Relaxed structures: I41/amd ThSiO4(100) on R3m Sb2TeSe2(0001)

2 cells of ThSiO4(100) on 6 of Sb2TeSe2(0001), with [010] along [10-10]; the film is strained by +0.0% and −2.5% in the plane and +1.2% along its normal. The learned potential PET-MAD placed the film on the substrate, for up to three pairs of terminations. DFT then relaxed up to 6 Å on each side of the interface, with the rest of the substrate held and the rest of the film rigid, and the same atoms of each slab alone.

The interface (96 O, 36 Sb, 36 Se, 24 Si, 18 Te and 24 Th atoms), relaxed in r2SCAN+rVV10:
234
Lattice="0 7.1247 0 -12.3404 0 0 0 0 64" pbc="T T F"
Se -12.335 2.375 7.206
Se -8.222 2.375 7.206
Se -4.108 2.375 7.206
Se -10.279 5.937 7.206
Se -6.165 5.937 7.206
Se -2.052 5.937 7.206
Sb -12.338 -0.001 8.701
Sb -8.225 -0.001 8.701
Sb -4.111 -0.001 8.701
Sb -10.281 3.562 8.701
Sb -6.168 3.562 8.701
Sb -2.054 3.562 8.701
Se -10.278 1.19 10.532
Se -6.165 1.19 10.532
Se -2.051 1.19 10.532
Se -12.335 4.752 10.532
Se -8.221 4.752 10.532
Se -4.108 4.752 10.532
Sb -8.227 2.375 12.381
Sb -4.114 2.375 12.381
Sb 0 2.375 12.381
Sb -10.284 5.937 12.381
Sb -6.17 5.937 12.381
Sb -2.057 5.937 12.381
Te -8.227 0 14.15
Te -4.114 0 14.15
Te 0 0 14.15
Te -10.284 3.562 14.15
Te -6.17 3.562 14.15
Te -2.057 3.562 14.15
Se -10.284 1.188 17.139
Se -6.17 1.188 17.139
Se -2.057 1.188 17.139
Se -8.227 4.75 17.139
Se -4.114 4.75 17.139
Se 0 4.75 17.139
Sb -8.227 2.375 18.645
Sb -4.114 2.375 18.645
Sb 0 2.375 18.645
Sb -10.284 5.937 18.645
Sb -6.17 5.937 18.645
Sb -2.057 5.937 18.645
Se -8.227 0 20.452
Se -4.114 0 20.452
Se 0 0 20.452
Se -10.284 3.562 20.452
Se -6.17 3.562 20.452
Se -2.057 3.562 20.452
Sb -10.284 1.188 22.3
Sb -6.17 1.188 22.3
Sb -2.057 1.188 22.3
Sb -8.227 4.75 22.3
Sb -4.114 4.75 22.3
Sb 0 4.75 22.3
Te -8.227 2.375 24.069
Te -4.114 2.375 24.069
Te 0 2.375 24.069
Te -10.284 5.937 24.069
Te -6.17 5.937 24.069
Te -2.057 5.937 24.069
Se -8.227 0 27.058
Se -4.114 0 27.058
Se 0 0 27.058
Se -10.284 3.562 27.058
Se -6.17 3.562 27.058
Se -2.057 3.562 27.058
Sb -10.284 1.188 28.564
Sb -6.17 1.188 28.564
Sb -2.057 1.188 28.564
Sb -8.227 4.75 28.564
Sb -4.114 4.75 28.564
Sb 0 4.75 28.564
Se -8.234 2.381 30.366
Se -4.086 2.372 30.428
Se -0.023 2.36 30.424
Se -10.254 5.927 30.419
Se -6.192 5.927 30.441
Se -2.065 5.945 30.359
Sb -4.101 0.017 32.241
Sb -0.015 0.008 32.237
Sb -10.269 3.557 32.243
Sb -6.186 3.588 32.227
Sb -2.062 3.522 32.261
Sb -8.224 7.076 32.262
Te -10.327 1.159 34.027
Te -6.136 1.175 34.04
Te -2.048 1.185 33.987
Te -12.303 4.727 34.043
Te -8.23 4.733 33.989
Te -4.153 4.744 34.019
O -8.695 2.908 36.425
O -2.525 3.045 36.433
O -1.911 6.458 36.425
O -8.082 6.62 36.433
O -4.051 0.662 37.499
O -0.381 1.729 37.496
O -6.552 4.227 37.492
O -10.223 5.294 37.504
Th -10.613 2.971 37.628
Si -7.603 2.976 37.598
Th -4.442 2.985 37.629
Si -1.432 2.979 37.604
Th -12.334 6.528 37.628
Si -9.174 6.547 37.605
Si -3.003 6.533 37.598
Th -6.164 6.553 37.628
O -10.235 0.663 37.662
O -6.544 1.734 37.661
O -0.374 4.222 37.667
O -4.064 5.293 37.657
O -2.411 2.921 38.929
O -8.582 3.035 38.924
O -8.194 6.49 38.929
O -2.024 6.593 38.923
O -11.201 2.966 39.927
O -5.031 2.996 39.928
O -11.745 6.528 39.927
O -5.575 6.558 39.927
O -9.695 0.682 41.2
O -3.526 0.688 41.215
O -7.081 1.72 41.2
O -0.909 1.712 41.216
Si -12.228 2.979 41.199
Th -9.147 2.982 41.221
Si -6.058 2.987 41.199
Th -2.977 2.98 41.223
O -0.912 4.244 41.198
O -7.081 4.252 41.213
O -9.695 5.274 41.214
O -3.523 5.281 41.199
Si -10.719 6.54 41.199
Th -7.629 6.544 41.222
Si -4.548 6.547 41.199
Th -1.458 6.545 41.221
O -11.227 2.987 42.483
O -5.057 2.987 42.483
O -11.719 6.54 42.483
O -5.549 6.54 42.483
O -8.635 2.98 43.537
O -2.465 2.98 43.537
O -8.139 6.548 43.537
O -1.969 6.548 43.537
O -10.174 0.689 44.81
O -4.004 0.689 44.81
O -6.599 1.715 44.813
O -0.429 1.715 44.813
Th -10.701 2.985 44.812
Si -7.622 2.98 44.813
Th -4.531 2.985 44.812
Si -1.452 2.98 44.813
O -6.605 4.249 44.814
O -0.435 4.249 44.814
O -10.173 5.28 44.812
O -4.002 5.28 44.812
Th -12.244 6.543 44.812
Si -9.152 6.548 44.811
Th -6.074 6.543 44.812
Si -2.982 6.548 44.811
O -8.634 2.978 46.088
O -2.464 2.978 46.088
O -8.142 6.549 46.088
O -1.972 6.549 46.088
O -11.224 2.985 47.142
O -5.054 2.985 47.142
O -11.72 6.542 47.142
O -5.55 6.542 47.142
O -9.69 0.687 48.419
O -3.52 0.687 48.419
O -7.088 1.718 48.416
O -0.917 1.718 48.416
Si -12.237 2.986 48.416
Th -9.159 2.98 48.416
Si -6.067 2.986 48.416
Th -2.989 2.98 48.416
O -7.089 4.251 48.414
O -0.919 4.251 48.414
O -9.684 5.278 48.418
O -3.514 5.278 48.418
Si -10.708 6.542 48.418
Th -7.616 6.548 48.417
Si -4.537 6.542 48.418
Th -1.446 6.548 48.417
O -11.227 2.987 49.693
O -5.057 2.987 49.693
O -11.719 6.54 49.693
O -5.549 6.54 49.693
O -8.635 2.98 50.747
O -2.465 2.98 50.747
O -8.139 6.548 50.746
O -1.969 6.548 50.746
O -10.165 0.684 52.006
O -3.995 0.684 52.006
O -6.609 1.712 52.008
O -0.439 1.712 52.008
Th -10.718 2.98 52.01
Si -7.63 2.977 52.022
Th -4.548 2.98 52.01
Si -1.46 2.977 52.022
O -6.611 4.244 52.009
O -0.441 4.244 52.009
O -10.163 5.276 52.009
O -3.993 5.276 52.009
Th -12.227 6.54 52.009
Si -9.146 6.543 52.021
Th -6.057 6.54 52.009
Si -2.976 6.543 52.021
O -8.658 2.978 53.29
O -2.487 2.978 53.29
O -8.118 6.547 53.289
O -1.948 6.547 53.289
O -11.29 2.981 54.298
O -5.12 2.981 54.298
O -11.653 6.543 54.296
O -5.483 6.543 54.296
Th -9.254 2.976 55.568
Th -3.084 2.976 55.568
Th -7.525 6.54 55.568
Th -1.355 6.54 55.568
O -9.634 0.661 55.681
O -3.464 0.661 55.681
O -7.143 1.733 55.676
O -0.973 1.733 55.676
Si -12.247 2.978 55.66
Si -6.077 2.978 55.66
O -7.144 4.222 55.672
O -0.973 4.222 55.672
O -9.633 5.296 55.679
O -3.463 5.296 55.679
Si -10.7 6.54 55.661
Si -4.53 6.54 55.661
O -11.12 2.981 56.795
O -4.95 2.981 56.795
O -11.832 6.54 56.792
O -5.662 6.54 56.792

The strained slab of I41/amd ThSiO4(100) alone (96 O, 24 Si and 24 Th atoms), relaxed in r2SCAN+rVV10:
144
Lattice="0 7.1247 0 -12.3404 0 0 0 0 33.6" pbc="T T F"
O -8.728 2.986 6.604
O -2.558 2.985 6.604
O -8.05 6.549 6.604
O -1.879 6.55 6.604
O -10.235 0.667 7.72
O -4.064 0.668 7.721
O -6.543 1.742 7.719
O -0.372 1.742 7.721
Si -7.607 2.986 7.749
Si -1.437 2.986 7.749
O -6.543 4.23 7.721
O -0.373 4.23 7.719
O -10.234 5.305 7.721
O -4.064 5.305 7.719
Si -9.17 6.549 7.749
Si -3 6.549 7.749
Th -10.6 2.986 7.834
Th -4.43 2.986 7.834
Th -6.177 6.548 7.833
Th -0.007 6.548 7.833
O -8.557 2.985 9.108
O -2.387 2.986 9.107
O -8.219 6.55 9.107
O -2.049 6.549 9.107
O -11.201 2.987 10.118
O -5.03 2.987 10.118
O -11.746 6.55 10.117
O -5.576 6.549 10.117
O -9.697 0.692 11.395
O -3.527 0.692 11.395
O -7.079 1.721 11.396
O -0.909 1.721 11.395
Si -12.228 2.989 11.389
Th -9.143 2.987 11.407
Si -6.058 2.989 11.389
Th -2.973 2.987 11.407
O -7.081 4.255 11.393
O -0.911 4.255 11.393
O -9.695 5.283 11.394
O -3.525 5.283 11.394
Si -10.719 6.549 11.389
Si -4.548 6.549 11.389
Th -7.633 6.55 11.406
Th -1.463 6.55 11.406
O -11.227 2.993 12.669
O -5.057 2.993 12.669
O -11.719 6.547 12.669
O -5.549 6.547 12.669
O -8.635 2.986 13.723
O -2.465 2.986 13.723
O -8.139 6.554 13.723
O -1.969 6.554 13.723
O -10.174 0.695 14.996
O -4.004 0.695 14.996
O -6.599 1.722 14.999
O -0.429 1.722 14.999
Th -10.701 2.992 14.998
Si -7.622 2.986 14.999
Th -4.531 2.992 14.998
Si -1.452 2.986 14.999
O -6.605 4.255 15
O -0.435 4.255 15
O -10.173 5.287 14.998
O -4.002 5.287 14.998
Th -12.244 6.549 14.998
Th -6.074 6.549 14.998
Si -9.152 6.555 14.997
Si -2.982 6.555 14.997
O -8.634 2.985 16.274
O -2.464 2.985 16.274
O -8.142 6.555 16.274
O -1.972 6.555 16.274
O -11.224 2.992 17.328
O -5.054 2.992 17.328
O -11.72 6.549 17.328
O -5.55 6.549 17.328
O -9.69 0.693 18.605
O -3.52 0.693 18.605
O -7.088 1.725 18.602
O -0.917 1.725 18.602
Si -12.237 2.992 18.602
Th -9.159 2.987 18.602
Si -6.067 2.992 18.602
Th -2.989 2.987 18.602
O -7.089 4.258 18.601
O -0.919 4.258 18.601
O -9.684 5.284 18.604
O -3.514 5.284 18.604
Si -10.708 6.549 18.604
Si -4.537 6.549 18.604
Th -7.616 6.554 18.603
Th -1.446 6.554 18.603
O -11.227 2.993 19.879
O -5.057 2.993 19.879
O -11.719 6.547 19.879
O -5.549 6.547 19.879
O -8.635 2.986 20.933
O -2.465 2.986 20.933
O -8.139 6.554 20.932
O -1.969 6.554 20.932
O -10.165 0.69 22.192
O -3.995 0.69 22.192
O -6.609 1.719 22.194
O -0.439 1.719 22.194
Th -10.718 2.987 22.196
Si -7.63 2.984 22.208
Th -4.548 2.987 22.196
Si -1.46 2.984 22.208
O -6.611 4.251 22.195
O -0.441 4.251 22.195
O -10.163 5.282 22.195
O -3.993 5.282 22.195
Th -12.227 6.547 22.195
Si -9.146 6.55 22.207
Th -6.057 6.547 22.195
Si -2.976 6.55 22.207
O -8.658 2.985 23.476
O -2.487 2.985 23.476
O -8.118 6.553 23.475
O -1.948 6.553 23.475
O -11.29 2.987 24.484
O -5.12 2.987 24.484
O -11.653 6.549 24.482
O -5.483 6.549 24.482
Si -12.247 2.985 25.846
Th -9.254 2.983 25.754
Si -6.077 2.985 25.846
Th -3.084 2.983 25.754
Si -10.7 6.547 25.847
Th -7.525 6.547 25.754
Si -4.53 6.547 25.847
Th -1.355 6.547 25.754
O -9.634 0.667 25.866
O -3.464 0.667 25.866
O -7.143 1.739 25.862
O -0.973 1.739 25.862
O -7.144 4.229 25.858
O -0.973 4.229 25.858
O -9.633 5.302 25.865
O -3.463 5.302 25.865
O -11.12 2.988 26.981
O -4.95 2.988 26.981
O -11.832 6.546 26.978
O -5.662 6.546 26.978
